Relaxed structures from a DFT study of gaseous ZrCl(NMe2); name: chloro(dimethylamido)zirconium

They can include metastable forms and fragments. An ion may have rearranged or come apart. Learned potentials proposed many of the starting structures.

The neutral form of ZrCl(NMe2) (2 C, 1 Cl, 6 H, 1 N and 1 Zr atoms, triplet), relaxed in ωB97X-D3(BJ):
11
pbc="F F F"
Zr -1.178 0.024 1.818
Cl -3.371 -0.746 2.303
C 1.195 0.594 0.389
N -0.104 -0.005 0.122
C -0.265 -0.45 -1.244
H 2.019 -0.111 0.222
H 1.371 1.49 -0.22
H 1.269 0.916 1.447
H -1.257 -0.889 -1.378
H -0.162 0.384 -1.951
H 0.483 -1.209 -1.509

The cation of ZrCl(NMe2) (2 C, 1 Cl, 6 H, 1 N and 1 Zr atoms, charge +1, doublet), relaxed in ωB97X-D3(BJ):
11
pbc="F F F"
Zr 0.78 1.577 -1.3
Cl 3.046 1.512 -1.125
C -1.396 0.207 -0.225
N 0.073 0.188 -0.159
C 0.617 -0.845 0.725
H -1.765 1.006 -0.903
H -1.783 -0.736 -0.617
H -1.829 0.411 0.757
H 0.298 -1.833 0.382
H 0.256 -0.688 1.745
H 1.704 -0.799 0.72

The anion of ZrCl(NMe2) (2 C, 1 Cl, 6 H, 1 N and 1 Zr atoms, charge -1, doublet), relaxed in ωB97X-D3(BJ):
11
pbc="F F F"
Zr -1.276 -0.019 1.781
Cl -3.461 -0.714 2.588
C 1.183 0.584 0.377
N -0.104 -0.009 0.087
C -0.217 -0.436 -1.277
H 2.015 -0.127 0.23
H 1.385 1.476 -0.241
H 1.231 0.911 1.429
H -1.201 -0.884 -1.446
H -0.103 0.405 -1.986
H 0.548 -1.188 -1.543
